Relaxed point defects in Ca5In2Sb6 (Pbam)

Each is one defect in a periodic cell, named by the atoms that it adds and removes. Nearby atoms may have rearranged, and its site needn't be the most stable one. Unless it was free, the lattice is the bulk crystal's, which may come from another functional.

One In vacancy (Ca30In11Sb36, charge +1), relaxed in r2SCAN+rVV10:
77
Lattice="-12.0851 0 0 0 0 -13.693 0 -14.2334 0" pbc="T T T"
Ca -8.178 -14.093 -13.682
Ca -11.004 -10.729 -13.678
Ca -4.979 -10.629 -13.665
Sb -8.068 -9.492 -13.661
Ca -6.103 -7.082 -13.668
Ca -10.08 -6.733 -13.657
Sb -4.029 -4.742 -13.691
Ca -2.126 -7.378 -13.622
Ca -1.083 -3.609 -13.585
Ca -12.016 -0.088 -13.624
Sb -9.952 -2.913 -13.171
Sb -8.278 -5.021 -11.621
Sb -10.253 -12.944 -11.416
Sb -5.589 -12.882 -11.405
In -7.999 -11.211 -11.423
In -2.085 -10.235 -11.41
Sb -11.808 -8.544 -11.421
Sb -4.287 -8.425 -11.401
Sb -0.217 -5.787 -11.398
In -4.088 -3.042 -11.432
Sb -6.509 -1.391 -11.445
Sb -1.858 -1.3 -11.408
Sb -10.128 -2.626 -9.355
Ca -8.234 -14.108 -9.171
Ca -11.01 -10.711 -9.169
Sb -8.07 -9.47 -9.196
Ca -2.145 -7.344 -9.191
Ca -10.05 -6.648 -9.24
Sb -4.1 -4.715 -9.166
Ca -1.113 -3.573 -9.191
Ca -12.058 -0.063 -9.152
Sb -1.975 -11.86 -9.111
Ca -4.981 -10.65 -9.141
Ca -6.031 -7.139 -9.069
Ca -7.094 -3.515 -9.071
Ca -3.903 -0.217 -9.106
Sb -10.257 -12.932 -6.873
In -8.033 -11.146 -6.899
In -1.961 -10.147 -6.871
Sb -11.634 -8.459 -6.882
Sb -4.224 -8.451 -6.852
Sb -7.875 -5.779 -6.889
Sb -0.439 -5.752 -6.853
In -10.101 -4.007 -6.879
In -4.055 -3.056 -6.865
Sb -1.772 -1.374 -6.851
Sb -5.6 -12.834 -6.834
Sb -6.471 -1.327 -6.844
Ca -12.077 -14.222 -4.57
Ca -8.178 -13.969 -4.586
Sb -1.954 -11.79 -4.573
Ca -10.985 -10.711 -4.579
Ca -4.951 -10.617 -4.562
Sb -8.035 -9.53 -4.574
Ca -2.141 -7.357 -4.557
Ca -6.043 -7.122 -4.579
Ca -9.967 -6.851 -4.563
Sb -4.061 -4.702 -4.575
Ca -7.117 -3.588 -4.591
Ca -3.858 -0.195 -4.554
Ca -1.064 -3.542 -4.547
Sb -10.102 -2.41 -4.505
Sb -6.4 -1.302 -2.366
Sb -10.243 -12.976 -2.251
Sb -5.574 -12.81 -2.28
In -8.038 -11.161 -2.257
In -1.997 -10.155 -2.259
Sb -11.658 -8.494 -2.277
Sb -4.246 -8.438 -2.258
Sb -7.843 -5.794 -2.31
Sb -0.412 -5.77 -2.264
In -3.986 -3.06 -2.282
In -10.051 -4.031 -2.161
Sb -1.704 -1.38 -2.231
Ca -6.911 -3.491 -0.226
Sb -1.956 -11.868 -0.023
Ca -3.88 -0.201 -0.012

One In vacancy (Ca30In11Sb36, charge -1), relaxed in r2SCAN+rVV10:
77
Lattice="-12.0851 0 0 0 0 -13.693 0 -14.2334 0" pbc="T T T"
Ca -8.272 -14.139 -13.68
Ca -10.987 -10.7 -13.666
Sb -8.04 -9.497 -13.68
Sb -4.051 -4.704 -13.685
Ca -12.037 -0.075 -13.69
Ca -2.127 -7.334 -13.62
Ca -6.051 -7.108 -13.629
Ca -7.153 -3.629 -13.632
Ca -1.094 -3.534 -13.635
Ca -9.947 -6.612 -13.531
Sb -10.148 -2.613 -13.43
Sb -10.27 -12.918 -11.41
Sb -5.582 -12.861 -11.419
In -8.003 -11.196 -11.422
In -2.018 -10.24 -11.409
Sb -11.76 -8.502 -11.408
Sb -4.237 -8.5 -11.417
Sb -7.774 -5.752 -11.41
Sb -0.167 -5.727 -11.415
In -4.075 -3.036 -11.41
Sb -6.484 -1.356 -11.413
Sb -1.863 -1.264 -11.407
Sb -10.149 -2.622 -9.407
Ca -9.936 -6.624 -9.279
Ca -8.262 -14.131 -9.155
Ca -10.996 -10.706 -9.159
Sb -8.046 -9.506 -9.157
Ca -2.131 -7.327 -9.227
Ca -6.053 -7.119 -9.197
Ca -7.147 -3.624 -9.193
Ca -1.099 -3.539 -9.189
Sb -1.953 -11.865 -9.102
Ca -4.966 -10.653 -9.121
Sb -4.06 -4.706 -9.135
Ca -3.913 -0.217 -9.117
Ca -12.041 -0.082 -9.12
In -8.022 -11.171 -6.884
In -1.965 -10.126 -6.874
Sb -11.626 -8.437 -6.878
Sb -4.232 -8.434 -6.867
Sb -0.426 -5.739 -6.861
In -10.09 -3.989 -6.937
In -4.08 -3.05 -6.855
Sb -6.524 -1.394 -6.861
Sb -10.271 -12.913 -6.845
Sb -5.617 -12.89 -6.847
Sb -7.851 -5.758 -6.849
Sb -1.81 -1.346 -6.837
Ca -0.005 -14.21 -4.559
Ca -8.178 -13.991 -4.566
Sb -1.958 -11.771 -4.572
Ca -10.985 -10.686 -4.574
Ca -4.957 -10.633 -4.57
Sb -8.019 -9.532 -4.571
Ca -2.145 -7.351 -4.579
Ca -6.053 -7.109 -4.564
Ca -9.946 -6.818 -4.563
Sb -4.067 -4.7 -4.563
Ca -7.139 -3.593 -4.563
Ca -1.094 -3.522 -4.557
Sb -10.13 -2.406 -4.569
Ca -3.89 -0.198 -4.564
Sb -10.269 -12.902 -2.274
Sb -5.612 -12.884 -2.304
In -8.019 -11.167 -2.255
In -1.957 -10.123 -2.265
Sb -4.224 -8.428 -2.274
Sb -7.857 -5.761 -2.283
Sb -0.422 -5.747 -2.277
In -4.075 -3.048 -2.269
Sb -6.515 -1.389 -2.271
Sb -1.812 -1.336 -2.276
Sb -11.615 -8.443 -2.242
In -10.087 -3.985 -2.207
Sb -1.944 -11.854 -0.041
Ca -4.961 -10.652 -0.02
Ca -3.912 -0.206 -0.01

One In vacancy (Ca30In11Sb36, charge -3), relaxed in r2SCAN+rVV10:
77
Lattice="-12.0851 0 0 0 0 -13.693 0 -14.2334 0" pbc="T T T"
Ca -10.995 -10.691 -13.673
Sb -8.035 -9.499 -13.667
Sb -4.061 -4.698 -13.689
Ca -2.11 -7.324 -13.633
Ca -6.054 -7.109 -13.65
Ca -7.183 -3.64 -13.604
Ca -1.051 -3.576 -13.629
Ca -9.994 -6.59 -13.521
Sb -10.138 -2.628 -13.396
Sb -10.26 -12.92 -11.41
Sb -5.545 -12.845 -11.423
In -7.985 -11.204 -11.407
In -1.995 -10.247 -11.415
Sb -11.709 -8.554 -11.407
Sb -4.224 -8.508 -11.416
Sb -7.774 -5.823 -11.41
Sb -0.307 -5.809 -11.425
In -4.08 -3.03 -11.418
Sb -6.486 -1.335 -11.402
Sb -1.86 -1.268 -11.418
Sb -10.136 -2.632 -9.415
Ca -10 -6.569 -9.302
Ca -2.109 -7.325 -9.203
Ca -6.051 -7.111 -9.179
Ca -7.179 -3.642 -9.215
Ca -1.047 -3.574 -9.212
Ca -8.293 -14.172 -9.116
Sb -1.949 -11.873 -9.098
Ca -10.998 -10.691 -9.144
Ca -4.956 -10.657 -9.118
Sb -8.039 -9.499 -9.148
Sb -4.056 -4.699 -9.148
Ca -3.917 -0.226 -9.122
Ca -12.027 -0.105 -9.119
In -8.014 -11.166 -6.874
In -1.943 -10.125 -6.873
Sb -11.601 -8.436 -6.874
Sb -4.221 -8.437 -6.855
Sb -0.43 -5.723 -6.859
In -10.084 -3.884 -6.937
In -4.073 -3.062 -6.867
Sb -6.508 -1.399 -6.856
Sb -1.816 -1.346 -6.851
Sb -10.276 -12.888 -6.839
Sb -5.607 -12.881 -6.845
Sb -7.885 -5.751 -6.849
Ca -0.008 -14.213 -4.568
Ca -8.178 -14.003 -4.559
Sb -1.961 -11.773 -4.568
Ca -10.995 -10.66 -4.563
Ca -4.956 -10.635 -4.569
Sb -8.018 -9.521 -4.561
Ca -2.115 -7.32 -4.575
Ca -6.068 -7.091 -4.565
Ca -9.979 -6.777 -4.563
Sb -4.072 -4.698 -4.574
Ca -7.16 -3.588 -4.563
Ca -1.07 -3.538 -4.572
Sb -10.129 -2.383 -4.556
Ca -3.894 -0.214 -4.573
Sb -10.274 -12.887 -2.287
Sb -5.611 -12.881 -2.312
In -1.939 -10.124 -2.264
Sb -4.216 -8.433 -2.281
Sb -7.885 -5.75 -2.28
Sb -0.439 -5.727 -2.294
In -4.073 -3.063 -2.278
Sb -6.506 -1.4 -2.258
Sb -1.816 -1.348 -2.29
In -8.015 -11.164 -2.247
Sb -11.598 -8.436 -2.244
In -10.092 -3.889 -2.178
Ca -8.287 -14.166 -0.001
Sb -1.942 -11.872 -0.04
Ca -4.952 -10.658 -0.024
Ca -3.916 -0.221 -0.025
Ca -12.025 -0.105 -0.02

One In vacancy (Ca30In11Sb36, charge -2, atomic moments summing to 0.5 μB), relaxed in r2SCAN+rVV10:
77
Lattice="-12.0851 0 0 0 0 -13.693 0 -14.2334 0" pbc="T T T"
Ca -8.275 -14.149 -13.688
Ca -10.991 -10.694 -13.666
Sb -8.036 -9.497 -13.673
Sb -4.057 -4.702 -13.687
Ca -2.111 -7.322 -13.618
Ca -6.051 -7.107 -13.637
Ca -7.166 -3.632 -13.623
Ca -1.08 -3.554 -13.632
Ca -9.964 -6.611 -13.527
Sb -10.146 -2.616 -13.428
Sb -10.265 -12.922 -11.409
Sb -5.569 -12.855 -11.418
In -7.996 -11.2 -11.417
In -2.014 -10.244 -11.412
Sb -11.749 -8.525 -11.408
Sb -4.23 -8.496 -11.415
Sb -7.773 -5.777 -11.41
Sb -0.203 -5.751 -11.416
In -4.079 -3.038 -11.413
Sb -6.486 -1.35 -11.41
Sb -1.865 -1.267 -11.411
Sb -10.145 -2.617 -9.399
Ca -9.959 -6.618 -9.289
Ca -10.998 -10.695 -9.158
Sb -8.04 -9.502 -9.156
Ca -2.115 -7.32 -9.219
Ca -6.051 -7.113 -9.19
Ca -7.161 -3.63 -9.201
Ca -1.081 -3.555 -9.196
Ca -8.268 -14.142 -9.139
Sb -1.953 -11.867 -9.101
Ca -4.961 -10.655 -9.122
Sb -4.06 -4.703 -9.138
Ca -3.917 -0.218 -9.12
Ca -12.04 -0.087 -9.12
In -8.019 -11.167 -6.882
In -1.953 -10.127 -6.874
Sb -11.613 -8.439 -6.88
Sb -4.224 -8.434 -6.864
Sb -0.431 -5.734 -6.859
In -10.093 -3.958 -6.935
In -4.078 -3.055 -6.859
Sb -6.516 -1.394 -6.862
Sb -10.275 -12.9 -6.843
Sb -5.613 -12.882 -6.847
Sb -7.866 -5.76 -6.848
Sb -1.814 -1.346 -6.843
Ca -0.009 -14.214 -4.562
Ca -8.177 -14 -4.564
Sb -1.958 -11.772 -4.571
Ca -10.991 -10.67 -4.57
Ca -4.954 -10.634 -4.569
Sb -8.017 -9.528 -4.567
Ca -2.128 -7.336 -4.576
Ca -6.056 -7.104 -4.564
Ca -9.961 -6.812 -4.565
Sb -4.07 -4.7 -4.568
Ca -7.148 -3.589 -4.565
Ca -1.086 -3.531 -4.562
Sb -10.132 -2.4 -4.567
Ca -3.894 -0.2 -4.568
Sb -10.273 -12.896 -2.281
Sb -5.614 -12.881 -2.306
In -8.019 -11.165 -2.25
In -1.946 -10.125 -2.265
Sb -4.215 -8.429 -2.274
Sb -7.869 -5.76 -2.284
Sb -0.433 -5.74 -2.282
In -4.076 -3.056 -2.274
Sb -6.511 -1.394 -2.267
Sb -1.817 -1.339 -2.28
Sb -11.604 -8.441 -2.241
In -10.094 -3.955 -2.2
Sb -1.944 -11.862 -0.039
Ca -4.957 -10.655 -0.018
Ca -3.917 -0.21 -0.014
Ca -12.035 -0.085 -0.005

One Sb vacancy (Ca30In12Sb35, charge +1), relaxed in r2SCAN+rVV10:
77
Lattice="-12.0851 0 0 0 0 -13.693 0 -14.2334 0" pbc="T T T"
Ca -9.94 -6.782 -13.671
Sb -4.059 -4.692 -13.681
Sb -10.114 -2.461 -13.664
Ca -12.082 -0.057 -13.689
Sb -8.063 -9.496 -13.644
Ca -1.051 -3.615 -13.536
Sb -10.257 -12.929 -11.41
Sb -5.559 -12.85 -11.415
In -7.992 -11.217 -11.409
In -2.308 -10.423 -11.422
Sb -4.205 -8.423 -11.414
Sb -0.171 -6.174 -11.41
Sb -7.772 -5.727 -11.407
In -10.141 -4.145 -11.406
In -4.083 -3.021 -11.415
Sb -6.493 -1.345 -11.405
Sb -1.851 -1.271 -11.413
Ca -1.052 -3.604 -9.288
Sb -8.071 -9.491 -9.175
Ca -8.184 -14.046 -9.118
Sb -1.913 -11.796 -9.064
Ca -10.941 -10.799 -9.1
Ca -5.007 -10.644 -9.085
Ca -2.152 -7.294 -9.108
Ca -6.059 -7.091 -9.114
Ca -9.946 -6.769 -9.142
Sb -4.059 -4.69 -9.148
Ca -7.109 -3.57 -9.124
Sb -10.113 -2.458 -9.146
Ca -3.906 -0.227 -9.114
Ca -12.083 -0.052 -9.134
In -8.044 -11.159 -6.862
Sb -11.655 -8.444 -6.921
In -4.045 -3.044 -6.863
Sb -1.792 -1.341 -6.872
Sb -10.264 -12.933 -6.84
Sb -5.607 -12.838 -6.849
In -2 -10.094 -6.817
Sb -4.265 -8.428 -6.846
Sb -7.865 -5.768 -6.838
Sb -0.46 -5.724 -6.849
In -10.116 -4.049 -6.829
Sb -6.473 -1.351 -6.844
Ca -0.021 -14.228 -4.563
Ca -8.167 -14.008 -4.56
Sb -1.969 -11.784 -4.569
Ca -11.004 -10.691 -4.563
Ca -4.977 -10.63 -4.564
Sb -8.037 -9.518 -4.563
Ca -2.18 -7.278 -4.569
Ca -6.068 -7.092 -4.563
Ca -9.969 -6.876 -4.558
Sb -4.084 -4.675 -4.568
Ca -7.132 -3.565 -4.564
Ca -1.094 -3.504 -4.563
Sb -10.122 -2.397 -4.559
Ca -3.896 -0.221 -4.571
Sb -10.262 -12.929 -2.286
Sb -5.606 -12.847 -2.297
In -8.038 -11.161 -2.266
In -1.996 -10.093 -2.321
Sb -4.26 -8.42 -2.282
Sb -7.866 -5.771 -2.286
Sb -0.454 -5.735 -2.288
In -10.117 -4.052 -2.29
In -4.046 -3.046 -2.273
Sb -6.475 -1.357 -2.275
Sb -1.797 -1.341 -2.26
Sb -11.647 -8.454 -2.185
Sb -1.916 -11.805 -0.085
Ca -5.008 -10.649 -0.052
Ca -8.182 -14.047 -0.007
Ca -10.943 -10.807 -0.026
Ca -2.148 -7.297 -0.022
Ca -6.06 -7.09 -0.012
Ca -7.108 -3.572 0
Ca -3.907 -0.228 -0.021

One Sb vacancy (Ca30In12Sb35, charge -3), relaxed in r2SCAN+rVV10:
77
Lattice="-12.0851 0 0 0 0 -13.693 0 -14.2334 0" pbc="T T T"
Ca -11.039 -10.796 -13.681
Sb -4.055 -4.701 -13.687
Sb -1.996 -11.798 -13.591
Ca -4.921 -10.628 -13.648
Sb -8.085 -9.511 -13.619
Ca -6.021 -7.128 -13.635
Ca -1.052 -3.572 -13.589
Sb -10.258 -13.006 -11.411
Sb -5.589 -12.887 -11.412
In -8.026 -11.251 -11.401
In -1.421 -9.929 -11.391
Sb -4.104 -8.495 -11.415
Sb -0.184 -5.978 -11.42
Sb -7.841 -5.727 -11.418
In -10.16 -4.035 -11.425
In -4.095 -3.023 -11.42
Sb -6.534 -1.382 -11.405
Sb -1.879 -1.257 -11.409
Ca -1.057 -3.58 -9.252
Sb -2.004 -11.809 -9.211
Ca -4.923 -10.624 -9.173
Sb -8.099 -9.514 -9.179
Ca -6.033 -7.134 -9.194
Sb -4.068 -4.701 -9.151
Ca -8.185 -14.04 -9.107
Ca -11.048 -10.788 -9.149
Ca -2.081 -7.332 -9.136
Ca -10.031 -6.804 -9.147
Ca -7.138 -3.59 -9.105
Sb -10.117 -2.406 -9.12
Ca -3.908 -0.186 -9.094
Ca -0.047 -0.016 -9.111
Sb -5.628 -12.812 -6.86
In -8.083 -11.159 -6.861
In -1.952 -10.212 -6.889
Sb -11.641 -8.565 -6.926
Sb -4.216 -8.436 -6.854
Sb -7.899 -5.82 -6.851
Sb -0.509 -5.639 -6.853
In -4.057 -3.054 -6.86
Sb -10.254 -12.985 -6.845
In -10.167 -4.074 -6.841
Sb -6.486 -1.364 -6.827
Sb -1.857 -1.286 -6.848
Ca -8.179 -14.008 -4.557
Sb -1.997 -11.809 -4.562
Ca -11.059 -10.674 -4.562
Ca -4.958 -10.624 -4.561
Sb -8.046 -9.528 -4.554
Ca -2.092 -7.328 -4.552
Ca -6.056 -7.124 -4.565
Sb -4.089 -4.7 -4.57
Ca -7.152 -3.596 -4.564
Ca -1.082 -3.53 -4.551
Sb -10.111 -2.406 -4.57
Ca -3.924 -0.196 -4.567
Ca -0.027 0.001 -4.565
Ca -10.047 -6.923 -4.54
Sb -10.249 -12.991 -2.283
Sb -5.631 -12.817 -2.275
Sb -4.215 -8.437 -2.274
Sb -7.883 -5.811 -2.279
Sb -0.503 -5.607 -2.28
In -10.169 -4.075 -2.299
In -4.04 -3.05 -2.281
Sb -6.476 -1.376 -2.288
Sb -1.863 -1.252 -2.281
In -8.084 -11.158 -2.245
In -1.942 -10.215 -2.231
Sb -11.618 -8.62 -2.199
Ca -8.177 -14.042 -0.024
Ca -2.06 -7.343 -0.014
Ca -10.033 -6.811 -0.011
Ca -7.131 -3.589 -0.025
Sb -10.11 -2.401 -0.025
Ca -3.907 -0.182 -0.03
Ca -0.045 -0.014 -0.016

One interstitial Ca atom (Ca31In12Sb36, charge +2), loosely relaxed in r2SCAN+rVV10:
79
Lattice="-12.0851 0 0 0 0 -13.693 0 -14.2334 0" pbc="T T T"
Ca -6.053 -7.073 -13.668
Sb -10.324 -12.912 -11.41
Sb -5.699 -12.89 -11.41
Ca -2.654 -12.892 -11.411
In -8.11 -11.118 -11.408
In -1.835 -9.908 -11.41
Sb -4.232 -8.452 -11.411
Sb -11.513 -8.396 -11.406
Sb -7.88 -5.741 -11.409
Sb -0.475 -5.733 -11.416
In -10.148 -4.04 -11.409
In -4.13 -3.062 -11.413
Sb -1.763 -1.463 -11.415
Sb -6.549 -1.39 -11.409
Ca -6.052 -7.076 -9.153
Ca -8.242 -14.012 -9.107
Ca -10.946 -10.669 -9.113
Ca -4.978 -10.626 -9.087
Sb -8.002 -9.502 -9.109
Ca -2.149 -7.281 -9.093
Ca -9.947 -6.831 -9.095
Sb -4.09 -4.659 -9.113
Ca -7.175 -3.578 -9.11
Ca -1.084 -3.543 -9.073
Sb -10.15 -2.404 -9.119
Ca -0.018 -14.224 -9.034
Sb -1.905 -11.63 -8.97
Ca -4.145 -0.484 -8.943
Sb -10.286 -12.885 -6.833
Sb -5.638 -12.857 -6.829
In -8.039 -11.165 -6.831
Sb -11.626 -8.438 -6.832
Sb -4.275 -8.39 -6.839
Sb -7.865 -5.768 -6.847
Sb -0.436 -5.73 -6.835
In -10.107 -4.041 -6.831
In -4.101 -3.055 -6.798
Sb -6.541 -1.364 -6.821
Sb -1.863 -1.306 -6.826
In -1.985 -9.995 -6.705
Ca -0.022 -14.211 -4.565
Ca -8.218 -13.986 -4.562
Sb -1.99 -11.792 -4.565
Ca -11.002 -10.682 -4.563
Ca -4.992 -10.619 -4.564
Sb -8.037 -9.51 -4.562
Ca -2.171 -7.242 -4.57
Ca -6.089 -7.098 -4.565
Ca -9.958 -6.856 -4.564
Sb -4.104 -4.715 -4.572
Ca -7.17 -3.585 -4.566
Ca -1.105 -3.504 -4.569
Sb -10.146 -2.39 -4.561
Ca -3.942 -0.191 -4.568
In -1.98 -9.992 -2.427
Sb -10.285 -12.883 -2.294
Sb -5.636 -12.858 -2.303
In -8.038 -11.164 -2.29
Sb -11.617 -8.441 -2.286
Sb -4.271 -8.388 -2.288
Sb -7.866 -5.769 -2.282
Sb -0.435 -5.735 -2.31
In -10.107 -4.042 -2.295
In -4.101 -3.057 -2.345
Sb -6.54 -1.363 -2.302
Sb -1.864 -1.308 -2.308
Sb -1.906 -11.627 -0.165
Ca -4.15 -0.493 -0.186
Ca -0.019 -14.223 -0.097
Ca -1.083 -3.548 -0.066
Ca -8.243 -14.01 -0.018
Ca -10.944 -10.669 -0.01
Ca -4.98 -10.629 -0.039
Sb -8 -9.501 -0.011
Ca -2.153 -7.274 -0.041
Ca -9.945 -6.831 -0.028
Sb -4.095 -4.653 -0.026
Ca -7.178 -3.581 -0.021
Sb -10.152 -2.405 -0.005

One interstitial In atom (Ca30In13Sb36, charge +1), relaxed in r2SCAN+rVV10:
79
Lattice="-12.0851 0 0 0 0 -13.693 0 -14.2334 0" pbc="T T T"
Ca -10.993 -10.706 -13.654
Sb -8.034 -9.537 -13.68
Ca -2.13 -7.336 -13.684
Ca -6.064 -7.117 -13.666
Ca -9.978 -6.884 -13.671
In -2.501 -13.259 -11.404
Sb -10.309 -12.962 -11.409
Sb -5.624 -12.871 -11.423
In -8.092 -11.189 -11.403
In -1.965 -10.103 -11.401
Sb -11.683 -8.465 -11.406
Sb -4.263 -8.477 -11.412
Sb -7.885 -5.78 -11.409
Sb -0.505 -5.651 -11.419
In -10.146 -4.049 -11.41
In -4.011 -3.084 -11.43
Sb -1.481 -1.785 -11.42
Sb -6.412 -1.393 -11.401
Ca -11.003 -10.707 -9.163
Ca -8.198 -14.022 -9.114
Ca -4.992 -10.652 -9.111
Sb -8.038 -9.535 -9.128
Ca -2.129 -7.333 -9.144
Ca -6.061 -7.115 -9.146
Ca -9.976 -6.881 -9.148
Sb -4.077 -4.702 -9.127
Ca -7.141 -3.605 -9.125
Sb -10.105 -2.422 -9.106
Ca -0.009 -0.03 -9.063
Sb -1.982 -11.77 -8.992
Ca -1.047 -3.615 -8.967
Ca -4.078 -0.39 -8.987
Sb -4.249 -8.423 -6.851
Sb -7.87 -5.809 -6.852
Sb -10.287 -12.915 -6.848
Sb -5.644 -12.87 -6.838
In -8.054 -11.179 -6.841
Sb -11.596 -8.501 -6.844
Sb -0.422 -5.799 -6.813
In -10.099 -4.079 -6.831
In -4.094 -3.07 -6.831
Sb -6.525 -1.383 -6.828
Sb -1.864 -1.309 -6.823
In -1.967 -10.047 -6.724
Ca -8.213 -14.012 -4.562
Sb -1.987 -11.82 -4.563
Ca -10.998 -10.725 -4.563
Ca -4.978 -10.641 -4.574
Sb -8.028 -9.539 -4.557
Ca -2.187 -7.279 -4.562
Ca -6.075 -7.124 -4.569
Ca -9.95 -6.909 -4.563
Sb -4.101 -4.715 -4.574
Ca -7.163 -3.607 -4.562
Ca -1.107 -3.528 -4.567
Sb -10.144 -2.424 -4.558
Ca -3.949 -0.216 -4.572
Ca -0.016 -0.001 -4.566
In -1.984 -10.053 -2.396
Sb -10.285 -12.916 -2.28
Sb -5.638 -12.865 -2.319
In -8.052 -11.18 -2.274
Sb -11.606 -8.516 -2.276
Sb -4.263 -8.425 -2.277
Sb -7.863 -5.819 -2.277
Sb -0.406 -5.807 -2.335
In -10.082 -4.085 -2.293
In -4.1 -3.064 -2.319
Sb -6.529 -1.376 -2.287
Sb -1.87 -1.303 -2.31
Ca -1.047 -3.617 -0.18
Ca -4.069 -0.363 -0.154
Sb -1.957 -11.759 -0.121
Ca 0.001 -0.035 -0.071
Ca -8.199 -14.022 -0.004
Ca -4.987 -10.653 -0.023
Sb -4.078 -4.707 -0.035
Ca -7.138 -3.606 -0.001
Sb -10.101 -2.426 -0.021

One interstitial In atom (Ca30In13Sb36, charge +3), relaxed in r2SCAN+rVV10:
79
Lattice="-12.0851 0 0 0 0 -13.693 0 -14.2334 0" pbc="T T T"
Ca -0.061 -14.132 -13.676
In -4.283 -2.774 -11.455
Sb -10.298 -12.825 -11.432
Sb -5.619 -12.781 -11.436
In -8.035 -11.113 -11.428
In -1.975 -10.152 -11.433
Sb -11.671 -8.469 -11.429
Sb -4.282 -8.418 -11.434
In -3.235 -5.784 -11.444
Sb -7.92 -5.731 -11.436
Sb -0.35 -5.734 -11.429
In -9.989 -3.826 -11.436
Sb -1.89 -1.289 -11.435
Sb -6.687 -1.223 -11.436
Ca -0.054 -14.132 -9.185
Ca -7.252 -3.494 -9.151
Ca -8.232 -13.896 -9.109
Sb -2.009 -11.713 -9.124
Ca -10.995 -10.661 -9.119
Ca -5.023 -10.609 -9.062
Sb -8.04 -9.46 -9.149
Ca -6.093 -7.044 -9.094
Ca -9.963 -6.84 -9.098
Sb -4.217 -4.53 -9.108
Ca -1.145 -3.453 -9.129
Sb -10.21 -2.322 -9.101
Ca -3.945 -0.111 -9.13
Ca -1.968 -7.54 -8.99
Sb -10.309 -12.853 -6.866
Sb -5.656 -12.811 -6.852
In -8.071 -11.109 -6.855
Sb -4.25 -8.368 -6.858
Sb -7.879 -5.709 -6.868
Sb -0.466 -5.695 -6.865
In -10.137 -4.02 -6.853
Sb -6.506 -1.322 -6.876
Sb -1.813 -1.211 -6.869
In -2.015 -10.108 -6.812
Sb -11.657 -8.425 -6.837
In -4.048 -2.86 -6.743
Ca -12.08 -14.172 -4.588
Ca -8.205 -13.941 -4.584
Sb -1.981 -11.771 -4.585
Ca -11.004 -10.663 -4.585
Ca -4.992 -10.579 -4.58
Sb -8.037 -9.467 -4.578
Ca -2.141 -7.281 -4.591
Ca -6.081 -7.052 -4.587
Ca -9.952 -6.833 -4.588
Sb -4.077 -4.668 -4.609
Ca -7.159 -3.534 -4.595
Ca -1.088 -3.454 -4.596
Sb -10.135 -2.359 -4.589
Ca -3.92 -0.071 -4.587
In -4.047 -2.869 -2.459
In -2.013 -10.101 -2.363
Sb -10.317 -12.861 -2.304
Sb -5.677 -12.825 -2.327
In -8.086 -11.113 -2.304
Sb -11.654 -8.422 -2.327
Sb -4.246 -8.357 -2.314
Sb -7.881 -5.708 -2.313
Sb -0.472 -5.694 -2.319
In -10.141 -4.022 -2.329
Sb -6.516 -1.338 -2.299
Sb -1.815 -1.215 -2.306
Ca -1.965 -7.54 -0.185
Ca -8.245 -13.903 -0.06
Sb -2.015 -11.712 -0.055
Ca -5.027 -10.608 -0.118
Ca -6.103 -7.049 -0.08
Ca -9.969 -6.833 -0.067
Sb -4.223 -4.538 -0.096
Ca -1.15 -3.452 -0.05
Sb -10.221 -2.327 -0.078
Ca -3.947 -0.109 -0.056
Ca -10.998 -10.659 -0.049
Sb -8.044 -9.464 -0.014
Ca -7.262 -3.496 -0.034

One interstitial In atom (Ca30In13Sb36, charge -1), relaxed in r2SCAN+rVV10:
79
Lattice="-12.0851 0 0 0 0 -13.693 0 -14.2334 0" pbc="T T T"
Ca -0.015 -14.232 -13.679
Ca -10.945 -10.683 -13.677
Ca -6.033 -7.111 -13.676
Ca -4.216 -0.497 -13.678
Ca -8.07 -14.017 -13.553
Ca -4.921 -10.582 -13.623
Ca -7.166 -3.691 -13.643
In -2.729 -13.076 -11.404
Sb -10.271 -12.879 -11.407
Sb -5.626 -12.639 -11.419
In -8.049 -11.067 -11.398
In -1.915 -10.02 -11.396
Sb -11.594 -8.442 -11.405
Sb -4.142 -8.269 -11.406
Sb -7.956 -5.979 -11.412
Sb -0.469 -5.647 -11.418
In -10.084 -4.066 -11.41
In -4.159 -3.198 -11.427
Sb -6.554 -1.719 -11.405
Sb -1.673 -1.679 -11.421
Ca -8.069 -14.017 -9.258
Ca -4.932 -10.586 -9.196
Ca -7.165 -3.693 -9.179
Ca -4.227 -0.527 -9.157
Ca -0.026 0 -9.151
Ca -10.962 -10.685 -9.139
Sb -8.021 -9.498 -9.065
Ca -2.075 -7.307 -9.115
Ca -6.036 -7.115 -9.135
Ca -9.973 -6.879 -9.113
Sb -4.045 -4.734 -9.077
Sb -10.097 -2.395 -9.127
Sb -1.93 -11.707 -9.002
Ca -1.058 -3.574 -9.028
Sb -10.248 -12.95 -6.876
Sb -5.583 -12.88 -6.874
Sb -1.87 -1.268 -6.855
In -8.002 -11.225 -6.844
Sb -11.611 -8.466 -6.825
Sb -4.234 -8.414 -6.835
Sb -7.87 -5.796 -6.834
Sb -0.402 -5.734 -6.803
In -10.087 -4.031 -6.841
In -4.094 -3.038 -6.831
Sb -6.532 -1.38 -6.849
In -1.956 -10.042 -6.716
Ca -0.001 -14.222 -4.565
Ca -8.186 -14.001 -4.564
Sb -1.962 -11.815 -4.561
Ca -10.962 -10.739 -4.565
Ca -4.958 -10.654 -4.575
Sb -8.004 -9.569 -4.552
Ca -2.161 -7.253 -4.565
Ca -6.061 -7.123 -4.569
Ca -9.929 -6.902 -4.566
Sb -4.091 -4.692 -4.572
Ca -7.147 -3.585 -4.559
Ca -1.114 -3.475 -4.561
Sb -10.128 -2.397 -4.552
Ca -3.93 -0.202 -4.574
In -1.965 -10.048 -2.398
Sb -10.24 -12.943 -2.254
Sb -5.556 -12.868 -2.281
In -7.986 -11.224 -2.261
Sb -11.609 -8.478 -2.301
Sb -4.238 -8.412 -2.292
Sb -7.861 -5.806 -2.293
Sb -0.397 -5.751 -2.337
In -10.076 -4.048 -2.279
In -4.099 -3.027 -2.319
Sb -6.529 -1.362 -2.27
Sb -1.878 -1.256 -2.274
Sb -1.896 -11.691 -0.104
Sb -4.049 -4.728 -0.084
Ca -1.056 -3.575 -0.118
Sb -8.008 -9.495 -0.039
Ca -2.086 -7.308 -0.012
Ca -9.973 -6.888 -0.012
Sb -10.098 -2.398 0
